Relaxed crystal structures

Sr2N (R-3m), relaxed in optB86b-vdW:
{"group": "R-3m", "cell": {"a": 3.808, "c": 20.616}, "sites": [["Sr", "6c", 0, 0, 0.2668], ["N", "3a", 0, 0, 0]]}

TiS2 (R-3m), relaxed in optB86b-vdW:
{"group": "R-3m", "cell": {"a": 3.389, "c": 18.687}, "sites": [["Ti", "3a", 0, 0, 0], ["S", "6c", 0, 0, 0.4094]]}

CaSi2 (R-3m), relaxed in optB86b-vdW:
{"group": "R-3m", "cell": {"a": 3.827, "c": 15.719}, "sites": [["Ca", "3a", 0, 0, 0], ["Si", "6c", 0, 0, 0.1981]]}

Y2C (R-3m), relaxed in optB86b-vdW:
{"group": "R-3m", "cell": {"a": 3.585, "c": 18.193}, "sites": [["Y", "6c", 0, 0, 0.2592], ["C", "3a", 0, 0, 0]]}

CaGe2 (R-3m), relaxed in optB86b-vdW:
{"group": "R-3m", "cell": {"a": 3.975, "c": 15.609}, "sites": [["Ca", "3a", 0, 0, 0], ["Ge", "6c", 0, 0, 0.2027]]}

Ca2N (R-3m), relaxed in optB86b-vdW:
{"group": "R-3m", "cell": {"a": 3.569, "c": 18.97}, "sites": [["Ca", "6c", 0, 0, 0.2674], ["N", "3a", 0, 0, 0]]}

Ba2N (R-3m), relaxed in optB86b-vdW:
{"group": "R-3m", "cell": {"a": 3.957, "c": 22.366}, "sites": [["Ba", "6c", 0, 0, 0.2666], ["N", "3a", 0, 0, 0]]}

MgZr2 (R-3m), relaxed in optB86b-vdW:
{"group": "R-3m", "cell": {"a": 3.205, "c": 23.228}, "sites": [["Mg", "3a", 0, 0, 0], ["Zr", "6c", 0, 0, 0.2195]]}

Tb (R-3m), relaxed in optB86b-vdW:
{"group": "R-3m", "cell": {"a": 3.535, "c": 25.438}, "sites": [["Tb", "3a", 0, 0, 0], ["Tb", "6c", 0, 0, 0.2223]]}

Li (R-3m), relaxed in optB86b-vdW:
{"group": "R-3m", "cell": {"a": 3.066, "c": 22.515}, "sites": [["Li", "3a", 0, 0, 0], ["Li", "6c", 0, 0, 0.2223]]}
